Relaxed crystal structures

La2NBr2F (Ibam), relaxed in r2SCAN:
{"group": "Ibam", "cell": {"a": 6.018, "b": 14.86, "c": 5.983}, "sites": [["La", "8j", 0.2153, 0.0838, 0], ["N", "4a", 0, 0, 0.25], ["Br", "8j", 0.2322, 0.3193, 0], ["F", "4b", 0.5, 0, 0.25]]}

La2NBr3 (Ibam), relaxed in r2SCAN:
{"group": "Ibam", "cell": {"a": 7.307, "b": 14.288, "c": 6.375}, "sites": [["La", "8j", 0.1683, 0.0894, 0], ["N", "4a", 0, 0, 0.25], ["Br", "8j", 0.3108, 0.3031, 0], ["Br", "4b", 0.5, 0, 0.25]]}

La2NI3 (C2/c), relaxed in r2SCAN:
{"group": "C2/c", "cell": {"a": 10.143, "b": 15.29, "c": 6.481, "beta": 127.78}, "sites": [["La", "8f", 0.1562, 0.0823, 0.1464], ["N", "4e", 0, 0.0016, 0.25], ["I", "8f", 0.329, 0.2999, 0.3244], ["I", "4e", 0, 0.456, 0.25]]}

La2NI2Cl (Ibam), relaxed in r2SCAN:
{"group": "Ibam", "cell": {"a": 6.776, "b": 17.455, "c": 6.212}, "sites": [["La", "8j", 0.1794, 0.0752, 0], ["N", "4a", 0, 0, 0.25], ["I", "8j", 0.2649, 0.3251, 0], ["Cl", "4b", 0.5, 0, 0.25]]}

La2NI2Br (Ibam), relaxed in r2SCAN:
{"group": "Ibam", "cell": {"a": 7.33, "b": 15.671, "c": 6.439}, "sites": [["La", "8j", 0.1688, 0.0812, 0], ["N", "4a", 0, 0, 0.25], ["I", "8j", 0.2104, 0.8119, 0], ["Br", "4b", 0.5, 0, 0.25]]}

La2AgSBr5 (Pm), relaxed in r2SCAN:
{"group": "Pm", "cell": {"a": 7.722, "b": 4.668, "c": 7.789, "beta": 118.14}, "sites": [["La", "1a", 0.335, 0, 0.655], ["La", "1b", 0.6392, 0.5, 0.3371], ["S", "1a", 0.403, 0, 0.3219], ["Br", "1a", 0.7101, 0, 0.0851], ["Br", "1a", 0.9198, 0, 0.6368], ["Br", "1b", 0.6217, 0.5, 0.7172], ["Br", "1b", 0.2946, 0.5, 0.9183], ["Br", "1b", 0.0777, 0.5, 0.3867], ["Ag", "1a", 0.0599, 0, 0.0523]]}

La2AgSeBr5 (Pm), relaxed in r2SCAN:
{"group": "Pm", "cell": {"a": 7.863, "b": 4.682, "c": 7.946, "beta": 119.55}, "sites": [["La", "1a", 0.333, 0, 0.66], ["La", "1b", 0.6426, 0.5, 0.3366], ["Se", "1a", 0.3854, 0, 0.3091], ["Br", "1a", 0.7059, 0, 0.0861], ["Br", "1a", 0.9158, 0, 0.6328], ["Br", "1b", 0.6211, 0.5, 0.7141], ["Br", "1b", 0.2995, 0.5, 0.9126], ["Br", "1b", 0.0736, 0.5, 0.393], ["Ag", "1a", 0.0307, 0, 0.0291]]}

La2AgSBr5 (Cm), relaxed in r2SCAN:
{"group": "Cm", "cell": {"a": 14.2, "b": 4.237, "c": 9.175, "beta": 91.87}, "sites": [["La", "2a", 0.245, 0, 0.245], ["La", "2a", 0.7573, 0, 0.7614], ["Br", "2a", 0.5988, 0, 0.2349], ["Br", "2a", 0.4218, 0, 0.7481], ["Br", "2a", 0.1542, 0, 0.5639], ["S", "2a", 0.1873, 0, 0.936], ["Br", "2a", 0.8666, 0, 0.0762], ["Br", "2a", 0.8451, 0, 0.4424], ["Ag", "2a", 0.0196, 0, 0.8957]]}

La2HgS2Br4 (C2/m), relaxed in r2SCAN:
{"group": "C2/m", "cell": {"a": 13.951, "b": 4.262, "c": 9.203, "beta": 83.73}, "sites": [["La", "4i", 0.2436, 0, 0.247], ["Hg", "2a", 0, 0, 0], ["S", "4i", 0.1676, 0, 0.9519], ["Br", "4i", 0.5887, 0, 0.2726], ["Br", "4i", 0.1518, 0, 0.5822]]}

La2AgSBr5 (Cm), relaxed in r2SCAN:
{"group": "Cm", "cell": {"a": 13.609, "b": 4.209, "c": 9.232, "beta": 90.77}, "sites": [["La", "2a", 0.245, 0, 0.24], ["La", "2a", 0.7613, 0, 0.7564], ["Br", "2a", 0.5856, 0, 0.2587], ["Br", "2a", 0.4233, 0, 0.742], ["Br", "2a", 0.1551, 0, 0.566], ["S", "2a", 0.1718, 0, 0.9381], ["Br", "2a", 0.8649, 0, 0.0656], ["Br", "2a", 0.8498, 0, 0.4313], ["Ag", "2a", 0.5634, 0, 0.9551]]}

La2AgSBr5 (Pm), relaxed in r2SCAN:
{"group": "Pm", "cell": {"a": 10.559, "b": 4.169, "c": 8.394, "beta": 133.33}, "sites": [["La", "1a", 0.345, 0, 0.655], ["La", "1b", 0.5956, 0.5, 0.406], ["S", "1a", 0.3664, 0, 0.3184], ["Br", "1a", 0.6623, 0, 0.1962], ["Br", "1a", 0.8786, 0, 0.7542], ["Br", "1b", 0.6092, 0.5, 0.7966], ["Br", "1b", 0.2804, 0.5, 0.8693], ["Br", "1b", 0.0687, 0.5, 0.3333], ["Ag", "1b", 0.1536, 0.5, 0.0868]]}

LaSI (P21/c), relaxed in r2SCAN:
{"group": "P2_1/c", "cell": {"a": 7.463, "b": 7.4, "c": 7.125, "beta": 97.38}, "sites": [["La", "4e", 0.3305, 0.0277, 0.2198], ["S", "4e", 0.4575, 0.7578, 0.4946], ["I", "4e", 0.1004, 0.4073, 0.267]]}
